Relaxed structures from a DFT study of an adlayer of atomic O on Si-terminated hexagonal MoSi2(10-11)

They can include metastable forms and reference structures, such as a clean host or a free molecule. Learned potentials proposed many of the starting structures, and made any amorphous part.

A slab (Mo18O25Si42), relaxed in rev-vdW-DF2 with the first 27 atoms held:
85
Lattice="10.3614 0 0 -1.1248 10.3002 0 0 0 22.5" pbc="T T F"
Si 4.466 0.665 6
Si 9.451 2.389 6.018
Si 7.545 4.098 6
Si 2.169 5.822 6.018
Si 0.262 7.532 6
Si 5.248 9.255 6.018
Si 1.502 1.751 6.596
Si 4.58 5.184 6.596
Si 7.659 8.617 6.596
Si 7.383 1.099 7.139
Mo 5.476 2.832 7.148
Si 0.1 4.532 7.139
Mo 8.555 6.265 7.148
Si 3.179 7.965 7.139
Mo 1.273 9.699 7.148
Mo 9.818 0.487 7.717
Mo 2.536 3.92 7.717
Mo 5.614 7.354 7.717
Si 3.408 1.566 8.296
Mo 8.417 3.292 8.287
Si 6.487 4.999 8.296
Mo 1.134 6.726 8.287
Si -0.796 8.433 8.296
Mo 4.213 10.159 8.287
Si 0.491 2.657 8.839
Si 3.57 6.09 8.839
Si 6.649 9.524 8.839
Si 1.362 0.369 9.31
Si 6.41 2.075 9.353
Si 4.448 3.763 9.375
Si 9.392 5.544 9.357
Si 2.194 8.948 9.372
Si 7.512 7.285 9.451
Si 8.809 1.467 10.137
Si 1.392 4.931 10.071
Si 4.574 8.374 10.151
Si 4.294 0.702 10.502
Si 7.278 4.112 10.517
Mo 5.443 5.927 10.465
Mo 8.683 9.338 10.546
Si 0.021 7.469 10.562
Mo 2.278 2.334 10.757
Mo 6.681 0.249 11.058
Mo 9.643 3.768 11.099
Mo 2.357 7.162 11.221
Mo 1.037 9.909 11.447
Mo 5.291 2.809 11.495
Mo 8.288 6.275 11.579
Si 3.695 4.809 11.999
O 6.929 1.833 12.47
O 2.386 3.858 12.529
O -0.5 9.183 12.502
O -0.428 5.318 12.554
O 2.353 8.784 12.646
O 2.093 1.259 12.723
O 5.575 7.428 12.797
Si 6.451 8.875 12.803
O 4.593 1.705 12.998
Si -0.169 2.296 12.976
O 7.213 5.313 13.015
O 3.416 6.219 12.958
O 4.823 9.779 13.04
O 4.854 4.201 13.098
O 7.976 7.715 13.127
O 9.627 0.79 13.157
Si 0.795 6.233 13.233
O 8.794 3.198 13.28
Si 9.322 8.376 13.818
Si 3.404 9.376 13.773
Si 3.315 1.515 13.894
Si 7.507 2.38 13.9
Si 6.122 4.756 14.01
Si 4.546 6.92 13.961
Si 1.89 3.754 14.159
O 0.624 2.777 14.328
O 0.069 7.312 14.277
Si 7.595 10.271 14.266
O 1.524 5.291 14.458
O 3.651 0.121 14.691
O 6.62 3.423 14.789
O 3.833 8.124 14.761
O 3.042 2.823 14.864
O 5.329 5.874 14.93
O 7.891 1.19 14.982
O 8.757 9.351 15.02
